Relaxed structures: I41/amd GdVO4(110) on I4/mmm Ba2HfS4(001)

3 cells of GdVO4(110) on 4 of Ba2HfS4(001), with [1-10] along [010]; the film is strained by +3.9% and −2.8% in the plane and +0.3% along its normal. The learned potential PET-MAD placed the film on the substrate, for up to three pairs of terminations. DFT then relaxed up to 6 Å on each side of the interface, with the rest of the substrate held and the rest of the film rigid, and the same atoms of each slab alone.

The interface (24 Ba, 24 Gd, 12 Hf, 96 O, 48 S and 24 V atoms), relaxed in r2SCAN+rVV10:
228
Lattice="-9.8442 0 0 -4.9221 -9.8442 0 0 0 56" pbc="T T F"
S -9.847 -4.926 7.036
S -4.925 -4.926 7.036
S -4.925 -0.004 7.036
S -0.003 -0.004 7.036
Ba -12.302 -7.386 7.455
Ba -7.38 -7.386 7.455
Ba -7.38 -2.463 7.455
Ba -2.458 -2.463 7.455
S -9.84 -7.385 9.596
S -4.918 -7.385 9.596
S -12.304 -4.925 9.595
Hf -9.843 -4.924 9.555
S -7.382 -4.925 9.595
Hf -4.921 -4.924 9.555
S -9.84 -2.463 9.596
S -4.918 -2.463 9.596
Hf -9.843 -0.002 9.555
S -7.382 -0.003 9.595
Hf -4.921 -0.002 9.555
S -2.46 -0.003 9.595
Ba -12.305 -7.383 11.83
Ba -7.383 -7.383 11.83
Ba -7.383 -2.461 11.83
Ba -2.461 -2.461 11.83
S -9.844 -4.922 12.148
S -4.922 -4.922 12.148
S -4.922 0 12.148
S 0 0 12.148
S -12.305 -7.383 14.904
S -7.383 -7.383 14.904
S -7.383 -2.461 14.904
S -2.461 -2.461 14.904
Ba -9.844 -4.922 15.222
Ba -4.922 -4.922 15.222
Ba -4.922 0 15.222
Ba 0 0 15.222
Hf -12.305 -7.383 17.46
S -9.844 -7.383 17.46
Hf -7.383 -7.383 17.46
S -4.922 -7.383 17.46
S -7.383 -4.922 17.46
S -2.461 -4.922 17.46
S -9.844 -2.461 17.46
Hf -7.383 -2.461 17.46
S -4.922 -2.461 17.46
Hf -2.461 -2.461 17.46
S -7.383 0 17.46
S -2.461 0 17.46
Ba -9.844 -4.922 19.698
Ba -4.922 -4.922 19.698
Ba -4.922 0 19.698
Ba 0 0 19.698
S -12.305 -7.383 20.017
S -7.383 -7.383 20.017
S -7.383 -2.461 20.017
S -2.461 -2.461 20.017
S -9.844 -4.922 22.772
S -4.922 -4.922 22.772
S -4.922 0 22.772
S 0 0 22.772
Ba -12.305 -7.383 23.091
Ba -7.383 -7.383 23.091
Ba -7.383 -2.461 23.091
Ba -2.461 -2.461 23.091
S -9.844 -2.461 25.079
S -4.921 -2.461 25.229
S -12.326 -9.819 25.268
Hf -9.879 -9.803 25.299
Hf -4.886 -4.962 25.298
S -12.283 -4.947 25.267
S -7.397 -9.812 25.402
S -7.368 -4.952 25.4
Hf -9.852 -4.856 25.363
Hf -9.834 -0.065 25.365
S -4.928 -7.435 25.451
S -9.835 -7.33 25.451
Ba -7.183 -2.579 27.475
Ba -2.657 -2.343 27.474
Ba -7.382 -7.38 27.616
Ba -12.301 -7.38 27.71
S -4.635 -4.888 27.802
S -5.209 -0.032 27.803
S -9.961 -4.301 27.942
S -9.726 -0.621 27.943
O -4.758 -7.596 29.225
O -9.997 -7.166 29.225
O -7.077 -9.06 29.718
O -7.682 -5.696 29.718
O -6.088 -3.265 29.784
O -3.745 -1.649 29.784
V -5.468 -8.791 30.247
V -9.29 -5.967 30.247
Gd -9.498 -9.162 30.438
Gd -5.258 -5.598 30.438
Gd -9.84 -2.457 30.396
V -4.916 -2.457 30.675
O -10.258 -4.666 30.997
O -9.422 -0.248 30.998
O -5.749 -7.679 31.537
O -9.009 -7.079 31.538
O -4.141 -3.774 31.498
O -5.69 -1.142 31.5
O -11.46 -8.511 31.759
O -3.295 -6.248 31.758
O -8.253 -2.788 31.909
O -1.58 -2.127 31.911
O -8.223 -9.601 32.211
O -6.531 -5.157 32.212
V -12.3 -7.379 32.724
Gd -2.356 -4.232 32.821
Gd -7.478 -0.682 32.821
Gd -7.378 -7.379 33.027
V -7.48 -3.979 32.962
V -2.354 -0.934 32.962
O -13.257 -8.458 33.682
O -11.344 -6.301 33.683
O -6.333 -9.691 33.866
O -8.425 -5.068 33.863
O -6.536 -2.926 33.889
O -3.299 -1.988 33.888
O -3.982 -4.681 34.488
O -10.778 -3.557 34.533
O -8.903 -1.357 34.531
O -5.855 -0.232 34.49
O -8.892 -7.88 34.607
O -5.867 -6.878 34.61
V -9.84 -9.02 35.457
Gd -4.916 -9.02 35.456
Gd -9.838 -5.738 35.456
V -4.918 -5.738 35.457
V -9.84 -2.457 35.457
Gd -4.916 -2.457 35.456
O -10.744 -7.894 36.387
O -4.009 -6.864 36.385
O -5.822 -4.612 36.387
O -8.931 -3.583 36.385
O -0.899 -1.331 36.387
O -4.009 -0.301 36.385
O -13.204 -9.534 37.063
O -6.469 -8.506 37.066
O -8.282 -6.253 37.063
O -11.391 -5.224 37.066
O -3.36 -2.971 37.063
O -6.469 -1.943 37.066
Gd -12.299 -7.379 37.993
V -7.378 -7.379 37.993
Gd -7.377 -4.097 37.993
V -2.456 -4.098 37.993
V -7.378 -0.816 37.993
Gd -2.454 -0.816 37.993
O -11.38 -9.544 38.92
O -8.3 -8.495 38.919
O -6.458 -6.263 38.92
O -3.378 -5.214 38.919
O -1.536 -2.982 38.92
O -8.3 -1.932 38.919
O -3.997 -7.905 39.606
O -10.762 -6.854 39.61
O -8.919 -4.624 39.606
O -5.84 -3.573 39.61
O -3.997 -1.342 39.606
O -0.918 -0.291 39.61
Gd -9.838 -9.02 40.534
V -4.918 -9.02 40.535
V -9.84 -5.738 40.535
Gd -4.916 -5.738 40.534
Gd -9.838 -2.457 40.534
V -4.918 -2.457 40.535
O -5.822 -7.894 41.465
O -8.931 -6.864 41.462
O -10.744 -4.612 41.465
O -4.009 -3.583 41.462
O -5.822 -1.331 41.465
O -8.931 -0.301 41.462
O -8.282 -9.534 42.14
O -11.391 -8.506 42.144
O -3.36 -6.253 42.14
O -6.469 -5.224 42.144
O -8.282 -2.971 42.14
O -1.547 -1.943 42.144
V -12.3 -7.379 43.071
Gd -7.377 -7.379 43.071
V -7.378 -4.098 43.071
Gd -2.454 -4.097 43.071
Gd -7.377 -0.816 43.071
V -2.456 -0.816 43.071
O -6.464 -9.543 43.994
O -13.218 -8.497 43.991
O -11.386 -6.261 43.994
O -8.296 -5.216 43.991
O -6.464 -2.98 43.994
O -3.374 -1.935 43.991
O -8.926 -7.913 44.649
O -4.004 -4.632 44.649
O -8.926 -1.35 44.649
O -5.836 -6.844 44.655
O -10.758 -3.563 44.655
O -5.836 -0.281 44.655
V -9.84 -9.019 45.566
Gd -4.917 -9.021 45.611
Gd -9.839 -5.739 45.611
V -4.918 -5.738 45.566
V -9.84 -2.456 45.566
Gd -4.917 -2.458 45.611
O -10.771 -7.901 46.481
O -3.982 -6.858 46.476
O -5.849 -4.62 46.481
O -8.905 -3.577 46.476
O -0.927 -1.338 46.481
O -3.982 -0.295 46.476
O -13.293 -9.527 47.213
O -6.383 -8.514 47.218
O -8.371 -6.245 47.213
O -11.305 -5.233 47.218
O -3.449 -2.964 47.213
O -6.383 -1.951 47.218
Gd -12.302 -7.378 47.957
Gd -7.38 -4.097 47.957
Gd -2.458 -0.816 47.957
V -7.38 -7.379 48.156
V -2.458 -4.098 48.156
V -7.38 -0.816 48.156
O -11.543 -9.427 49.026
O -8.145 -8.61 49.023
O -6.621 -6.146 49.026
O -3.222 -5.329 49.023
O -1.699 -2.865 49.026
O -8.145 -2.047 49.023

The strained slab of I41/amd GdVO4(110) alone (24 Gd, 96 O and 24 V atoms), relaxed in r2SCAN+rVV10:
144
Lattice="-9.8442 0 0 -4.9221 -9.8442 0 0 0 33.6" pbc="T T F"
O -4.15 -7.787 6.971
O -10.601 -6.966 6.975
O -9.072 -4.506 6.971
O -5.679 -3.685 6.975
O -4.15 -1.224 6.971
O -0.757 -0.403 6.975
V -4.912 -9.018 7.845
V -9.834 -5.736 7.845
V -4.912 -2.455 7.845
Gd -9.834 -9.019 8.007
Gd -4.912 -5.737 8.007
Gd -9.834 -2.456 8.007
O -5.904 -7.9 8.788
O -8.836 -6.853 8.783
O -10.826 -4.619 8.788
O -3.914 -3.571 8.783
O -5.904 -1.337 8.788
O -8.836 -0.29 8.783
O -8.307 -9.534 9.54
O -11.356 -8.501 9.543
O -3.385 -6.252 9.54
O -6.434 -5.219 9.543
O -8.307 -2.971 9.54
O -1.512 -1.938 9.543
V -12.294 -7.377 10.448
Gd -7.373 -7.377 10.424
V -7.372 -4.095 10.448
Gd -2.451 -4.095 10.424
Gd -7.373 -0.814 10.424
V -2.45 -0.814 10.448
O -6.457 -9.562 11.375
O -13.212 -8.473 11.372
O -11.38 -6.281 11.375
O -8.29 -5.191 11.372
O -6.457 -3 11.375
O -3.368 -1.91 11.372
O -8.916 -7.91 12.068
O -5.833 -6.844 12.071
O -3.994 -4.628 12.068
O -10.755 -3.562 12.071
O -8.916 -1.347 12.068
O -5.833 -0.281 12.071
V -9.834 -9.017 12.994
Gd -4.91 -9.018 12.994
Gd -9.833 -5.736 12.994
V -4.912 -5.736 12.994
V -9.834 -2.454 12.994
Gd -4.91 -2.455 12.994
O -10.738 -7.891 13.925
O -4.003 -6.862 13.922
O -5.816 -4.61 13.925
O -8.926 -3.581 13.922
O -0.894 -1.329 13.925
O -4.003 -0.299 13.922
O -13.199 -9.532 14.6
O -6.464 -8.503 14.604
O -8.277 -6.25 14.6
O -11.386 -5.222 14.604
O -3.354 -2.969 14.6
O -6.464 -1.941 14.604
Gd -12.293 -7.376 15.531
V -7.372 -7.377 15.53
Gd -7.371 -4.095 15.531
V -2.45 -4.096 15.53
V -7.372 -0.814 15.53
Gd -2.449 -0.814 15.531
O -11.374 -9.542 16.457
O -8.295 -8.493 16.456
O -6.452 -6.261 16.457
O -3.373 -5.212 16.456
O -1.53 -2.979 16.457
O -8.295 -1.93 16.456
O -3.992 -7.903 17.143
O -10.757 -6.852 17.147
O -8.914 -4.621 17.143
O -5.835 -3.571 17.147
O -3.992 -1.34 17.143
O -0.913 -0.289 17.147
Gd -9.833 -9.018 18.071
V -4.912 -9.017 18.072
V -9.834 -5.736 18.072
Gd -4.91 -5.736 18.071
Gd -9.833 -2.455 18.071
V -4.912 -2.454 18.072
O -5.816 -7.891 19.002
O -8.926 -6.862 18.999
O -10.738 -4.61 19.002
O -4.003 -3.581 18.999
O -5.816 -1.329 19.002
O -8.926 -0.299 18.999
O -8.277 -9.532 19.677
O -11.386 -8.503 19.681
O -3.354 -6.25 19.677
O -6.464 -5.222 19.681
O -8.277 -2.969 19.677
O -1.542 -1.941 19.681
V -12.294 -7.377 20.608
Gd -7.371 -7.376 20.608
V -7.372 -4.096 20.608
Gd -2.449 -4.095 20.608
Gd -7.371 -0.814 20.608
V -2.45 -0.814 20.608
O -6.459 -9.54 21.532
O -13.213 -8.495 21.529
O -11.381 -6.259 21.532
O -8.29 -5.214 21.529
O -6.459 -2.978 21.532
O -3.368 -1.932 21.529
O -8.921 -7.911 22.187
O -5.831 -6.842 22.192
O -3.998 -4.63 22.187
O -10.753 -3.561 22.192
O -8.92 -1.348 22.187
O -5.831 -0.279 22.192
V -9.835 -9.017 23.103
Gd -4.911 -9.018 23.149
Gd -9.833 -5.737 23.149
V -4.912 -5.735 23.103
V -9.835 -2.454 23.103
Gd -4.911 -2.455 23.149
O -10.765 -7.899 24.018
O -3.977 -6.856 24.013
O -5.843 -4.618 24.018
O -8.899 -3.574 24.013
O -0.921 -1.336 24.018
O -3.977 -0.293 24.013
O -13.288 -9.524 24.751
O -6.378 -8.512 24.755
O -8.366 -6.243 24.751
O -11.3 -5.231 24.755
O -3.443 -2.962 24.751
O -6.378 -1.949 24.755
Gd -12.297 -7.376 25.495
Gd -7.375 -4.095 25.495
Gd -2.453 -0.813 25.495
V -7.375 -7.377 25.693
V -2.452 -4.096 25.693
V -7.375 -0.814 25.693
O -11.538 -9.425 26.564
O -8.139 -8.608 26.561
O -6.616 -6.144 26.564
O -3.217 -5.327 26.561
O -1.694 -2.862 26.564
O -8.139 -2.045 26.561
